Relaxed surfaces of Sc20O19 (I4/m)

Miller indices refer to the conventional cell with roughly a = 10.0 Å, c = 9.0 Å. A slab's termination, or an adsorbate's site, needn't be the most stable one. Unless it was free, the lattice is the bulk crystal's, which may come from another functional.

A (001) slab (38 O and 40 Sc atoms), relaxed in RPBE with the first 39 atoms held:
78
Lattice="10.1073 0 0 0 10.1073 0 0 0 21.7063" pbc="T T F"
Sc 5.054 0 9.74
O 3.086 1.017 9.74
Sc 8.108 1.017 9.74
Sc 1.017 2 9.74
O 6.042 2.016 9.74
Sc 4.022 3.052 9.74
O 9.09 3.086 9.74
Sc 7.056 4.022 9.74
O 2.016 4.066 9.74
Sc 0 5.054 9.74
O 5.054 5.054 9.74
O 8.091 6.042 9.74
Sc 3.052 6.085 9.74
O 1.017 7.021 9.74
Sc 6.085 7.056 9.74
O 4.066 8.091 9.74
Sc 9.09 8.108 9.74
Sc 2 9.09 9.74
O 7.021 9.09 9.74
Sc 0 0 11.977
O 5.054 0 11.998
Sc 2.977 1.003 11.975
O 8.031 1.023 12.03
O 1.023 2.077 12.03
Sc 6.056 2.077 12.021
O 4.031 2.977 11.966
Sc 9.105 2.977 11.975
O 7.13 4.031 11.966
Sc 2.077 4.051 12.021
O 0 5.054 11.998
Sc 5.054 5.054 12.02
O 2.977 6.077 11.966
Sc 8.03 6.056 12.021
Sc 1.003 7.131 11.975
O 6.077 7.13 11.966
Sc 4.051 8.03 12.021
O 9.084 8.031 12.03
O 2.077 9.084 12.03
Sc 7.131 9.105 11.975
O 8.047 1.023 7.36
O 1.023 2.06 7.36
O 4.038 3.022 7.45
O 7.085 4.038 7.45
O 3.022 6.069 7.45
O 6.069 7.085 7.45
O 9.084 8.047 7.36
O 2.06 9.084 7.36
Sc 0 0 7.533
O 5.054 0 7.474
O 0 5.054 7.474
Sc 2.962 0.998 7.579
Sc 6.07 2.026 7.56
Sc 9.109 2.962 7.579
Sc 2.026 4.037 7.56
Sc 5.054 5.054 7.55
Sc 8.081 6.07 7.56
Sc 0.998 7.146 7.579
Sc 4.037 8.081 7.56
Sc 7.146 9.109 7.579
Sc 5.054 0 14.148
Sc 0 5.054 14.148
Sc 8.095 1.016 14.168
Sc 1.016 2.013 14.168
Sc 4.033 3.021 14.199
Sc 7.087 4.033 14.199
Sc 3.021 6.074 14.199
Sc 6.074 7.087 14.199
Sc 9.091 8.095 14.168
Sc 2.013 9.091 14.168
O 0 0 14.348
O 3.032 0.993 14.294
O 6.07 1.987 14.316
O 9.114 3.032 14.294
O 1.987 4.037 14.316
O 8.12 6.07 14.316
O 0.993 7.075 14.294
O 4.037 8.12 14.316
O 7.075 9.114 14.294

A (001) slab (38 O and 40 Sc atoms), relaxed in RPBE with the first 39 atoms held:
78
Lattice="10.1073 0 0 0 10.1073 0 0 0 21.7063" pbc="T T F"
O 8.047 1.023 6.11
O 1.023 2.06 6.11
O 9.084 8.047 6.11
O 2.06 9.084 6.11
O 5.054 0 6.224
O 4.038 3.022 6.2
O 7.085 4.038 6.2
O 0 5.054 6.224
O 3.022 6.069 6.2
O 6.069 7.085 6.2
Sc 0 0 6.283
Sc 2.962 0.998 6.329
Sc 6.07 2.026 6.31
Sc 9.109 2.962 6.329
Sc 2.026 4.037 6.31
Sc 5.054 5.054 6.3
Sc 8.081 6.07 6.31
Sc 0.998 7.146 6.329
Sc 4.037 8.081 6.31
Sc 7.146 9.109 6.329
Sc 5.054 0 8.49
O 3.086 1.017 8.49
Sc 8.108 1.017 8.49
Sc 1.017 2 8.49
O 6.042 2.016 8.49
Sc 4.022 3.052 8.49
O 9.09 3.086 8.49
Sc 7.056 4.022 8.49
O 2.016 4.066 8.49
Sc 0 5.054 8.49
O 5.054 5.054 8.49
O 8.091 6.042 8.49
Sc 3.052 6.085 8.49
O 1.017 7.021 8.49
Sc 6.085 7.056 8.49
O 4.066 8.091 8.49
Sc 9.09 8.108 8.49
Sc 2 9.09 8.49
O 7.021 9.09 8.49
O 5.054 0 10.743
O 4.038 2.99 10.726
O 7.117 4.038 10.726
O 0 5.054 10.743
O 2.99 6.07 10.726
O 6.07 7.117 10.726
Sc 0 0 10.818
Sc 2.989 1.014 10.768
O 8.049 1.011 10.756
O 1.011 2.059 10.756
Sc 6.059 2.069 10.804
Sc 9.094 2.989 10.768
Sc 2.069 4.048 10.804
Sc 5.054 5.054 10.772
Sc 8.039 6.059 10.804
Sc 1.014 7.119 10.768
Sc 4.048 8.039 10.804
O 9.096 8.049 10.756
O 2.059 9.096 10.756
Sc 7.119 9.094 10.768
Sc 5.054 0 12.909
Sc 8.094 1.016 12.92
Sc 1.016 2.013 12.92
Sc 0 5.054 12.909
Sc 9.091 8.094 12.92
Sc 2.013 9.091 12.92
Sc 4.027 3.015 12.962
Sc 7.093 4.027 12.962
Sc 3.015 6.081 12.962
Sc 6.081 7.093 12.962
O 0 0 13.146
O 3.034 0.992 13.08
O 6.067 1.989 13.089
O 9.115 3.034 13.08
O 1.989 4.04 13.089
O 8.118 6.067 13.089
O 0.992 7.073 13.08
O 4.04 8.118 13.089
O 7.073 9.115 13.08

A (001) slab (38 O and 40 Sc atoms), relaxed in RPBE with the first 39 atoms held:
78
Lattice="10.1073 0 0 0 10.1073 0 0 0 21.7063" pbc="T T F"
O 0 0 6.108
O 6.07 1.987 6.141
O 1.987 4.037 6.141
O 8.12 6.07 6.141
O 4.037 8.12 6.141
O 3.032 0.993 6.163
O 9.114 3.032 6.163
O 0.993 7.075 6.163
O 7.075 9.114 6.163
Sc 5.054 0 6.308
Sc 8.095 1.016 6.288
Sc 1.016 2.013 6.288
Sc 4.033 3.021 6.257
Sc 7.087 4.033 6.257
Sc 0 5.054 6.308
Sc 3.021 6.074 6.257
Sc 6.074 7.087 6.257
Sc 9.091 8.095 6.288
Sc 2.013 9.091 6.288
O 8.031 1.023 8.426
O 1.023 2.077 8.426
Sc 6.056 2.077 8.435
Sc 2.077 4.051 8.435
Sc 5.054 5.054 8.437
Sc 8.03 6.056 8.435
Sc 4.051 8.03 8.435
O 9.084 8.031 8.426
O 2.077 9.084 8.426
Sc 0 0 8.48
O 5.054 0 8.458
Sc 2.977 1.003 8.481
O 4.031 2.977 8.49
Sc 9.105 2.977 8.481
O 7.13 4.031 8.49
O 0 5.054 8.458
O 2.977 6.077 8.49
Sc 1.003 7.131 8.481
O 6.077 7.13 8.49
Sc 7.131 9.105 8.481
Sc 5.054 0 10.746
O 3.094 1.021 10.711
Sc 8.111 1.015 10.749
Sc 1.015 1.996 10.749
O 6.042 2.005 10.707
O 9.086 3.094 10.711
O 2.005 4.066 10.707
Sc 0 5.054 10.746
O 5.054 5.054 10.69
O 8.102 6.042 10.707
O 1.021 7.013 10.711
O 4.066 8.102 10.707
Sc 9.093 8.111 10.749
Sc 1.996 9.093 10.749
O 7.013 9.086 10.711
Sc 4.02 3.062 10.766
Sc 7.046 4.02 10.766
Sc 3.062 6.087 10.766
Sc 6.087 7.046 10.766
Sc 0 0 12.941
Sc 2.961 0.998 12.885
Sc 6.069 2.036 12.898
Sc 9.109 2.961 12.885
Sc 2.036 4.038 12.898
Sc 5.054 5.054 12.89
Sc 8.071 6.069 12.898
Sc 0.998 7.146 12.885
Sc 4.038 8.071 12.898
Sc 7.146 9.109 12.885
O 5.054 0 12.996
O 0 5.054 12.996
O 8.042 1.023 13.119
O 1.023 2.065 13.119
O 4.041 3.016 13.058
O 7.091 4.041 13.058
O 3.016 6.066 13.058
O 6.066 7.091 13.058
O 9.084 8.042 13.119
O 2.065 9.084 13.119

A (001) slab with H added as an adsorbate (1 H, 38 O and 40 Sc atoms), relaxed in RPBE with the first 39 atoms held:
79
Lattice="10.1073 0 0 0 10.1073 0 0 0 21.7063" pbc="T T F"
O 0 0 6.108
O 6.07 1.987 6.141
O 1.987 4.037 6.141
O 8.12 6.07 6.141
O 4.037 8.12 6.141
O 3.032 0.993 6.163
O 9.114 3.032 6.163
O 0.993 7.075 6.163
O 7.075 9.114 6.163
Sc 5.054 0 6.308
Sc 8.095 1.016 6.288
Sc 1.016 2.013 6.288
Sc 4.033 3.021 6.257
Sc 7.087 4.033 6.257
Sc 0 5.054 6.308
Sc 3.021 6.074 6.257
Sc 6.074 7.087 6.257
Sc 9.091 8.095 6.288
Sc 2.013 9.091 6.288
O 8.031 1.023 8.426
O 1.023 2.077 8.426
Sc 6.056 2.077 8.435
Sc 2.077 4.051 8.435
Sc 5.054 5.054 8.437
Sc 8.03 6.056 8.435
Sc 4.051 8.03 8.435
O 9.084 8.031 8.426
O 2.077 9.084 8.426
Sc 0 0 8.48
O 5.054 0 8.458
Sc 2.977 1.003 8.481
O 4.031 2.977 8.49
Sc 9.105 2.977 8.481
O 7.13 4.031 8.49
O 0 5.054 8.458
O 2.977 6.077 8.49
Sc 1.003 7.131 8.481
O 6.077 7.13 8.49
Sc 7.131 9.105 8.481
O 3.096 1.038 10.71
O 6.038 2.029 10.724
Sc 4.022 3.057 10.719
O 9.069 3.096 10.71
Sc 7.05 4.022 10.719
O 2.029 4.069 10.724
O 8.078 6.038 10.724
Sc 3.057 6.085 10.719
O 1.038 7.012 10.71
Sc 6.085 7.05 10.719
O 4.069 8.078 10.724
O 7.012 9.069 10.71
Sc 5.054 0 10.76
Sc 8.107 1.006 10.758
Sc 1.006 2 10.758
Sc 0 5.054 10.76
O 5.054 5.054 10.767
Sc 9.102 8.107 10.758
Sc 2 9.102 10.758
Sc 2.955 0.985 12.874
Sc 6.076 1.995 12.894
Sc 9.122 2.955 12.874
Sc 1.995 4.031 12.894
Sc 8.113 6.076 12.894
Sc 0.985 7.152 12.874
Sc 4.031 8.113 12.894
Sc 7.152 9.122 12.874
Sc 0 0 12.95
O 5.054 0 13.048
O 4.046 3.036 12.959
O 7.071 4.046 12.959
O 0 5.054 13.048
O 3.036 6.061 12.959
O 6.061 7.071 12.959
O 8.048 1.031 13.15
O 1.031 2.06 13.15
Sc 5.054 5.054 13.165
O 9.076 8.048 13.15
O 2.06 9.076 13.15
H 5.054 5.054 15.072

A (001) slab with H added as an adsorbate (1 H, 38 O and 40 Sc atoms), relaxed in RPBE with the first 39 atoms held:
79
Lattice="10.1073 0 0 0 10.1073 0 0 0 21.7063" pbc="T T F"
O 8.047 1.023 6.11
O 1.023 2.06 6.11
O 9.084 8.047 6.11
O 2.06 9.084 6.11
O 5.054 0 6.224
O 4.038 3.022 6.2
O 7.085 4.038 6.2
O 0 5.054 6.224
O 3.022 6.069 6.2
O 6.069 7.085 6.2
Sc 0 0 6.283
Sc 2.962 0.998 6.329
Sc 6.07 2.026 6.31
Sc 9.109 2.962 6.329
Sc 2.026 4.037 6.31
Sc 5.054 5.054 6.3
Sc 8.081 6.07 6.31
Sc 0.998 7.146 6.329
Sc 4.037 8.081 6.31
Sc 7.146 9.109 6.329
Sc 5.054 0 8.49
O 3.086 1.017 8.49
Sc 8.108 1.017 8.49
Sc 1.017 2 8.49
O 6.042 2.016 8.49
Sc 4.022 3.052 8.49
O 9.09 3.086 8.49
Sc 7.056 4.022 8.49
O 2.016 4.066 8.49
Sc 0 5.054 8.49
O 5.054 5.054 8.49
O 8.091 6.042 8.49
Sc 3.052 6.085 8.49
O 1.017 7.021 8.49
Sc 6.085 7.056 8.49
O 4.066 8.091 8.49
Sc 9.09 8.108 8.49
Sc 2 9.09 8.49
O 7.021 9.09 8.49
O 5.054 0 10.727
O 4.018 2.998 10.73
Sc 9.101 2.993 10.735
O 7.129 4.042 10.747
O 2.978 6.066 10.747
Sc 1.007 7.114 10.735
O 6.089 7.109 10.73
Sc 0 0 10.814
Sc 2.994 1.003 10.772
O 8.053 1.028 10.765
O 1.011 2.067 10.775
Sc 6.048 2.066 10.807
Sc 2.059 4.049 10.761
O 0 5.054 10.78
Sc 5.054 5.054 10.761
Sc 8.048 6.058 10.761
Sc 4.059 8.041 10.807
O 9.096 8.04 10.775
O 2.054 9.079 10.765
Sc 7.114 9.104 10.772
Sc 5.054 0 12.906
Sc 8.082 1.004 12.917
Sc 1.018 2 12.926
Sc 9.089 8.107 12.926
Sc 2.025 9.104 12.917
Sc 4.049 3.002 12.952
O 9.112 3.031 12.996
O 1.995 4.04 12.995
Sc 7.076 4.027 12.97
Sc 3.031 6.08 12.97
O 8.112 6.068 12.995
O 0.995 7.076 12.996
Sc 6.058 7.106 12.952
O 0 0 13.146
O 3.028 1.002 13.102
O 6.081 2 13.113
O 4.027 8.107 13.113
O 7.079 9.106 13.102
Sc 0 5.054 13.182
H 0 5.054 15.082

A (001) slab with H added as an adsorbate (1 H, 38 O and 40 Sc atoms), relaxed in RPBE with the first 39 atoms held:
79
Lattice="10.1073 0 0 0 10.1073 0 0 0 21.7063" pbc="T T F"
O 0 0 6.108
O 6.07 1.987 6.141
O 1.987 4.037 6.141
O 8.12 6.07 6.141
O 4.037 8.12 6.141
O 3.032 0.993 6.163
O 9.114 3.032 6.163
O 0.993 7.075 6.163
O 7.075 9.114 6.163
Sc 5.054 0 6.308
Sc 8.095 1.016 6.288
Sc 1.016 2.013 6.288
Sc 4.033 3.021 6.257
Sc 7.087 4.033 6.257
Sc 0 5.054 6.308
Sc 3.021 6.074 6.257
Sc 6.074 7.087 6.257
Sc 9.091 8.095 6.288
Sc 2.013 9.091 6.288
O 8.031 1.023 8.426
O 1.023 2.077 8.426
Sc 6.056 2.077 8.435
Sc 2.077 4.051 8.435
Sc 5.054 5.054 8.437
Sc 8.03 6.056 8.435
Sc 4.051 8.03 8.435
O 9.084 8.031 8.426
O 2.077 9.084 8.426
Sc 0 0 8.48
O 5.054 0 8.458
Sc 2.977 1.003 8.481
O 4.031 2.977 8.49
Sc 9.105 2.977 8.481
O 7.13 4.031 8.49
O 0 5.054 8.458
O 2.977 6.077 8.49
Sc 1.003 7.131 8.481
O 6.077 7.13 8.49
Sc 7.131 9.105 8.481
O 3.104 0.999 10.728
O 6.027 2.023 10.731
Sc 4.007 3.044 10.743
O 9.083 3.09 10.701
Sc 7.053 4.014 10.746
O 2.014 4.075 10.711
Sc 10.101 5.04 10.738
Sc 3.075 6.084 10.681
O 8.078 6.063 10.727
O 1.04 7.001 10.714
Sc 6.064 7.046 10.681
Sc 9.115 8.13 10.735
Sc 2 9.095 10.742
O 7.021 9.066 10.719
Sc 5.068 10.106 10.74
Sc 8.103 1.026 10.758
Sc 1.01 1.984 10.764
O 5.056 5.035 10.806
O 4.061 8.104 10.804
O 2.911 6.026 12.847
O 6.185 7.121 12.845
Sc 0.009 -0.001 12.942
Sc 2.952 0.985 12.895
Sc 6.077 2.042 12.91
Sc 9.109 2.954 12.88
Sc 1.99 4 12.883
Sc 8.117 6.049 12.884
Sc 0.979 7.153 12.866
Sc 7.169 9.14 12.875
O 4.034 3.039 13.029
O 7.07 4.073 13.036
O 10.098 5.045 13.025
O 5.064 10.09 12.994
Sc 5.01 5.177 13.077
Sc 4.087 7.956 13.074
O 9.086 8.045 13.122
O 2.091 9.041 13.126
O 8.033 1.034 13.155
O 1.025 2.035 13.159
H 4.545 6.555 14.627

A (001) slab with OH added as an adsorbate (1 H, 39 O and 40 Sc atoms), relaxed in RPBE with the first 39 atoms held:
80
Lattice="10.1073 0 0 0 10.1073 0 0 0 21.7063" pbc="T T F"
O 8.047 1.023 6.11
O 1.023 2.06 6.11
O 9.084 8.047 6.11
O 2.06 9.084 6.11
O 5.054 0 6.224
O 4.038 3.022 6.2
O 7.085 4.038 6.2
O 0 5.054 6.224
O 3.022 6.069 6.2
O 6.069 7.085 6.2
Sc 0 0 6.283
Sc 2.962 0.998 6.329
Sc 6.07 2.026 6.31
Sc 9.109 2.962 6.329
Sc 2.026 4.037 6.31
Sc 5.054 5.054 6.3
Sc 8.081 6.07 6.31
Sc 0.998 7.146 6.329
Sc 4.037 8.081 6.31
Sc 7.146 9.109 6.329
Sc 5.054 0 8.49
O 3.086 1.017 8.49
Sc 8.108 1.017 8.49
Sc 1.017 2 8.49
O 6.042 2.016 8.49
Sc 4.022 3.052 8.49
O 9.09 3.086 8.49
Sc 7.056 4.022 8.49
O 2.016 4.066 8.49
Sc 0 5.054 8.49
O 5.054 5.054 8.49
O 8.091 6.042 8.49
Sc 3.052 6.085 8.49
O 1.017 7.021 8.49
Sc 6.085 7.056 8.49
O 4.066 8.091 8.49
Sc 9.09 8.108 8.49
Sc 2 9.09 8.49
O 7.021 9.09 8.49
Sc 2.979 0.997 10.746
O 8.042 1.009 10.747
O 7.086 4.042 10.715
Sc 2.092 4.055 10.737
O 0.026 5.053 10.747
Sc 1.007 7.128 10.741
O 6.061 7.106 10.722
O 9.099 8.049 10.749
Sc -0.001 0.001 10.819
O 5.05 0.015 10.76
O 1.019 2.078 10.768
Sc 6.064 2.068 10.791
O 4.032 2.96 10.781
Sc 9.079 2.994 10.766
Sc 5.024 5.049 10.796
O 2.978 6.098 10.785
Sc 8.037 6.057 10.788
Sc 4.062 8.05 10.792
O 2.063 9.08 10.78
Sc 7.116 9.094 10.778
Sc 8.096 1.023 12.919
Sc 0.975 1.985 12.908
O 1.884 3.998 12.904
Sc 7.147 4.037 12.94
Sc 10.066 5.06 12.892
Sc 9.093 8.118 12.917
Sc 2.013 9.092 12.927
Sc 5.065 10.105 12.92
O 3.037 1.018 13.036
O 1.025 7.057 13.024
Sc 6.143 7.131 12.954
O 6.041 2.017 13.067
O 9.133 3.038 13.1
Sc 4.008 3.119 13.106
Sc 3.077 5.978 13.107
O 8.147 6.095 13.078
O 4.036 8.096 13.076
O 7.081 9.141 13.112
O 0.016 10.1 13.158
O 3.731 4.604 14.654
H 4.606 4.898 14.98

A (001) slab with OH added as an adsorbate (1 H, 39 O and 40 Sc atoms), relaxed in RPBE with the first 39 atoms held:
80
Lattice="10.1073 0 0 0 10.1073 0 0 0 21.7063" pbc="T T F"
O 8.047 1.023 6.11
O 1.023 2.06 6.11
O 9.084 8.047 6.11
O 2.06 9.084 6.11
O 5.054 0 6.224
O 4.038 3.022 6.2
O 7.085 4.038 6.2
O 0 5.054 6.224
O 3.022 6.069 6.2
O 6.069 7.085 6.2
Sc 0 0 6.283
Sc 2.962 0.998 6.329
Sc 6.07 2.026 6.31
Sc 9.109 2.962 6.329
Sc 2.026 4.037 6.31
Sc 5.054 5.054 6.3
Sc 8.081 6.07 6.31
Sc 0.998 7.146 6.329
Sc 4.037 8.081 6.31
Sc 7.146 9.109 6.329
Sc 5.054 0 8.49
O 3.086 1.017 8.49
Sc 8.108 1.017 8.49
Sc 1.017 2 8.49
O 6.042 2.016 8.49
Sc 4.022 3.052 8.49
O 9.09 3.086 8.49
Sc 7.056 4.022 8.49
O 2.016 4.066 8.49
Sc 0 5.054 8.49
O 5.054 5.054 8.49
O 8.091 6.042 8.49
Sc 3.052 6.085 8.49
O 1.017 7.021 8.49
Sc 6.085 7.056 8.49
O 4.066 8.091 8.49
Sc 9.09 8.108 8.49
Sc 2 9.09 8.49
O 7.021 9.09 8.49
O 5.054 0 10.729
O 4.012 3 10.737
Sc 9.104 2.991 10.727
Sc 1.003 7.116 10.727
O 6.095 7.108 10.737
Sc 0 0 10.814
Sc 2.992 1 10.767
O 8.053 1.033 10.768
O 1.014 2.069 10.778
Sc 6.047 2.066 10.799
O 7.131 4.041 10.753
Sc 2.055 4.051 10.751
O 0 5.054 10.823
Sc 5.054 5.054 10.755
O 2.976 6.066 10.753
Sc 8.052 6.056 10.751
Sc 4.06 8.042 10.8
O 9.093 8.039 10.777
O 2.054 9.075 10.768
Sc 7.116 9.107 10.767
Sc 5.054 0 12.906
Sc 8.083 0.995 12.919
Sc 1.017 1.994 12.921
Sc 9.09 8.113 12.921
Sc 2.024 9.112 12.919
Sc 4.056 3.004 12.958
O 9.109 3.029 12.978
O 1.997 4.04 12.969
Sc 7.07 4.028 12.969
Sc 3.037 6.079 12.969
O 8.11 6.067 12.968
O 0.998 7.079 12.977
Sc 6.052 7.104 12.957
O 3.031 1.006 13.099
O 6.081 1.998 13.104
O 4.026 8.109 13.105
O 7.076 9.102 13.098
O 0 0 13.151
Sc 0 5.054 13.279
O 0 5.055 15.195
H 10.1 5.046 16.156

A (001) slab with OH added as an adsorbate (1 H, 39 O and 40 Sc atoms), relaxed in RPBE with the first 39 atoms held:
80
Lattice="10.1073 0 0 0 10.1073 0 0 0 21.7063" pbc="T T F"
O 0 0 6.108
O 6.07 1.987 6.141
O 1.987 4.037 6.141
O 8.12 6.07 6.141
O 4.037 8.12 6.141
O 3.032 0.993 6.163
O 9.114 3.032 6.163
O 0.993 7.075 6.163
O 7.075 9.114 6.163
Sc 5.054 0 6.308
Sc 8.095 1.016 6.288
Sc 1.016 2.013 6.288
Sc 4.033 3.021 6.257
Sc 7.087 4.033 6.257
Sc 0 5.054 6.308
Sc 3.021 6.074 6.257
Sc 6.074 7.087 6.257
Sc 9.091 8.095 6.288
Sc 2.013 9.091 6.288
O 8.031 1.023 8.426
O 1.023 2.077 8.426
Sc 6.056 2.077 8.435
Sc 2.077 4.051 8.435
Sc 5.054 5.054 8.437
Sc 8.03 6.056 8.435
Sc 4.051 8.03 8.435
O 9.084 8.031 8.426
O 2.077 9.084 8.426
Sc 0 0 8.48
O 5.054 0 8.458
Sc 2.977 1.003 8.481
O 4.031 2.977 8.49
Sc 9.105 2.977 8.481
O 7.13 4.031 8.49
O 0 5.054 8.458
O 2.977 6.077 8.49
Sc 1.003 7.131 8.481
O 6.077 7.13 8.49
Sc 7.131 9.105 8.481
O 3.094 1.044 10.713
O 6.041 2.032 10.728
Sc 4.025 3.057 10.706
O 9.063 3.094 10.713
Sc 7.05 4.025 10.706
O 2.032 4.066 10.728
O 8.075 6.041 10.728
Sc 3.057 6.082 10.706
O 1.044 7.014 10.713
Sc 6.083 7.05 10.706
O 4.066 8.075 10.728
O 7.014 9.063 10.713
Sc 5.054 0 10.76
Sc 8.107 1.001 10.758
Sc 1.001 2 10.758
Sc 0 5.054 10.761
O 5.054 5.054 10.812
Sc 9.106 8.107 10.758
Sc 2 9.106 10.758
Sc 2.958 0.977 12.88
Sc 6.079 1.981 12.892
O 4.051 3.041 12.935
Sc 9.13 2.958 12.88
Sc 1.981 4.028 12.893
O 7.066 4.051 12.935
O 3.041 6.057 12.935
Sc 8.126 6.079 12.893
Sc 0.977 7.149 12.88
O 6.057 7.066 12.935
Sc 4.028 8.126 12.893
Sc 7.149 9.13 12.88
Sc 0 0 12.956
O 5.054 0 13.055
O 8.053 1.036 13.15
O 1.036 2.054 13.15
O 0 5.054 13.056
O 9.071 8.053 13.15
O 2.054 9.071 13.15
Sc 5.054 5.054 13.278
O 5.055 5.056 15.195
H 5.044 5.031 16.156

A (120) slab with N added as an adsorbate (1 N, 76 O and 80 Sc atoms), relaxed in RPBE with the first 78 atoms held:
157
Lattice="9.0326 0 0 0 22.6007 0 0 0 21.7898" pbc="T T F"
O 4.516 2.219 6.072
O 2.209 4.511 6.105
O 6.824 4.511 6.105
O 4.516 6.814 6.087
O 2.28 9.01 6.149
O 6.752 9.01 6.149
O 4.516 11.287 6.127
O 2.284 13.595 6.1
O 6.748 13.595 6.1
O 4.516 15.831 6.122
O 0 20.345 6.087
O 2.257 0.01 6.193
O 6.775 0.01 6.193
O 0 2.261 6.242
O 0 6.761 6.173
O 0 15.858 6.155
O 2.26 18.069 6.155
O 6.773 18.069 6.155
O 4.516 20.35 6.193
Sc 4.516 0.016 6.34
Sc 0 4.521 6.333
Sc 4.516 4.519 6.297
Sc 0 8.998 6.287
Sc 4.516 9.029 6.331
Sc 2.283 11.323 6.288
Sc 6.75 11.323 6.288
Sc 0 13.61 6.293
Sc 4.516 13.569 6.334
Sc 2.268 15.81 6.345
Sc 6.764 15.81 6.345
Sc 0 18.117 6.338
Sc 2.239 20.327 6.347
Sc 6.794 20.327 6.347
Sc 0 22.566 6.34
Sc 2.326 2.298 6.355
Sc 6.707 2.298 6.355
Sc 2.308 6.744 6.356
Sc 6.725 6.744 6.356
Sc 4.516 18.076 6.357
Sc 4.516 2.254 8.443
Sc 0 6.791 8.433
Sc 4.516 6.78 8.448
Sc 2.23 9.075 8.406
Sc 6.803 9.075 8.406
Sc 0 11.311 8.432
Sc 4.516 11.331 8.407
Sc 2.226 13.532 8.391
Sc 6.806 13.532 8.391
Sc 0 15.779 8.431
Sc 4.516 15.819 8.42
Sc 0 20.337 8.41
O 0 0.038 8.539
Sc 0 2.279 8.481
O 0 4.527 8.523
Sc 2.284 4.527 8.457
Sc 6.748 4.527 8.457
O 0 18.028 8.541
Sc 2.248 18.103 8.454
Sc 6.785 18.103 8.454
Sc 4.516 20.309 8.469
Sc 2.246 22.575 8.469
Sc 6.786 22.575 8.469
O 2.213 2.217 8.56
O 6.819 2.217 8.56
O 2.23 6.831 8.571
O 6.803 6.831 8.571
O 0 9.02 8.59
O 4.516 9.063 8.554
O 2.291 11.295 8.595
O 6.742 11.295 8.595
O 0 13.574 8.609
O 4.516 13.575 8.569
O 2.253 15.822 8.58
O 6.78 15.822 8.58
O 4.516 18.068 8.59
O 2.275 20.345 8.557
O 6.757 20.345 8.557
O 4.516 22.572 8.552
O 2.302 0.035 10.728
O 6.73 0.035 10.728
O 0 2.297 10.739
O 2.233 4.524 10.745
O 6.8 4.524 10.745
O 0 6.757 10.7
O 4.516 6.821 10.744
O 2.286 9.049 10.713
O 6.746 9.049 10.713
O 0 11.316 10.732
O 4.516 11.277 10.731
O 2.24 13.563 10.726
O 6.792 13.563 10.726
O 0 15.78 10.736
O 4.516 15.837 10.728
O 2.298 18.041 10.727
O 6.735 18.041 10.727
O 4.516 2.227 10.758
Sc 2.266 2.277 10.817
Sc 6.767 2.277 10.817
Sc 0 4.535 10.803
Sc 2.267 6.779 10.837
Sc 6.765 6.779 10.837
Sc 4.516 9.037 10.817
Sc 0 13.543 10.837
Sc 4.516 18.099 10.835
Sc 2.233 20.331 10.834
O 4.516 20.339 10.765
Sc 6.799 20.331 10.834
Sc 4.516 22.581 10.809
Sc 0 0.021 10.85
Sc 4.516 4.532 10.881
Sc 0 9.034 10.898
Sc 2.255 11.307 10.857
Sc 6.778 11.307 10.857
Sc 4.516 13.554 10.883
Sc 2.252 15.817 10.854
Sc 6.78 15.817 10.854
Sc 0 18.059 10.854
Sc 0 2.23 12.947
Sc 2.287 4.537 12.949
Sc 6.745 4.537 12.949
Sc 0 6.825 12.944
Sc 2.202 18.113 12.939
Sc 6.831 18.113 12.939
Sc 2.192 22.567 12.934
Sc 6.84 22.567 12.934
Sc 4.516 2.29 12.952
Sc 4.516 6.748 12.951
Sc 2.216 9.028 12.952
Sc 6.816 9.028 12.952
Sc 0 11.267 12.964
Sc 4.516 11.381 12.979
Sc 2.34 13.554 12.974
Sc 6.692 13.554 12.974
Sc 4.516 15.743 12.974
Sc 0 15.852 12.956
Sc 0 20.34 13.006
Sc 4.516 20.338 12.957
O 4.516 0.004 13.053
O 2.261 2.257 13.095
O 6.772 2.257 13.095
O 0 4.524 13.055
O 2.261 6.783 13.139
O 6.772 6.783 13.139
O 4.516 9.032 13.056
O 2.252 11.286 13.135
O 6.78 11.286 13.135
O 0 13.561 13.08
O 2.252 15.83 13.122
O 6.781 15.83 13.122
O 4.516 18.091 13.082
O 0 0.029 13.229
O 4.516 4.51 13.205
O 0 9.05 13.239
N 4.516 13.564 13.171
O 0 18.05 13.225
O 2.303 20.346 13.178
O 6.73 20.346 13.178
